Crystal record: CaSnSb2O8 (Cmmm)

CaSnSb2O8 was derived from CaSnP2O8 (C2/m; itself a constructed crystal) by replacing P by Sb.

Method
The geometry is from HSE06 (our DFT code, 420 eV cutoff) under symmetry constraints. Values from r2SCAN (our DFT code) and the machine-learned potential MACE-MPA-0 follow a separate relaxation.

Computing times, on virtual CPUs of a shared AMD EPYC server
Method | k-points | One run
HSE06 (our DFT code) | 6×6×4 | 53 s on 4 CPUs
r2SCAN (our DFT code) | 6×6×4 | 76 s on 1 CPU
revTPSS (VASP) | 6×6×4 | not given
TASK (GPAW) | 6×6×4 | not given
DD-RSH-CAM (our DFT code) | 4×4×2 | 1.7 min on 1 CPU
MACE-MPA-0 | n/a | under 1 s on 1 CPU
One run is the wall time to compute the 12-atom cell from scratch, at fixed geometry with those k-points, plus any analysis of its bands, orbitals and charges, which differs between methods. One run of DD-RSH-CAM (our DFT code) leaves out the run for its permittivity.

An atom moved by 1.0 Å as the cell relaxed, so its bonds may not be those that it was built with. The cell's proportions changed by 44% as it relaxed. Spin-orbit coupling is left out of the properties listed below, though the crystal holds Sb.

Structure
The crystal is orthorhombic (Cmmm). Its primitive cell in extended XYZ format, in Å:
12
Lattice="3.5065 -3.3209 0.0193 3.5065 3.3209 0.0193 -0.0358 0 6.3787" pbc="T T T"
O 2.163 0 3.201
O 4.814 0 3.216
O 2.245 0 6.391
O 4.733 0 0.026
O 3.497 -1.93 1.745
O 3.48 1.93 4.672
O 3.48 -1.93 4.672
O 3.497 1.93 1.745
Sb 3.48 0 4.799
Sb 3.497 0 1.619
Ca 0 0 0
Sn -0.018 0 3.189

Stability
At 0 K, HSE06 finds no imaginary vibration at the zone centre.

Properties
Band gap (eV): HSE06 gives 2.65, r2SCAN gives 1.51
Formation energy (eV/atom): HSE06 gives −1.743, r2SCAN gives −1.917, MACE-MPA-0 gives −1.909
Volume per atom (Å³): HSE06 gives 12.38, r2SCAN gives 12.44, MACE-MPA-0 gives 12.89
Bulk modulus (GPa): MACE-MPA-0 gives 144

In HSE06 the gap is direct. The hybrid DD-RSH-CAM in our DFT code disagrees on the band gap, giving 4.19 eV. Local-orbital WC in the program GPAW disagrees on the band gap, giving 0.70 eV.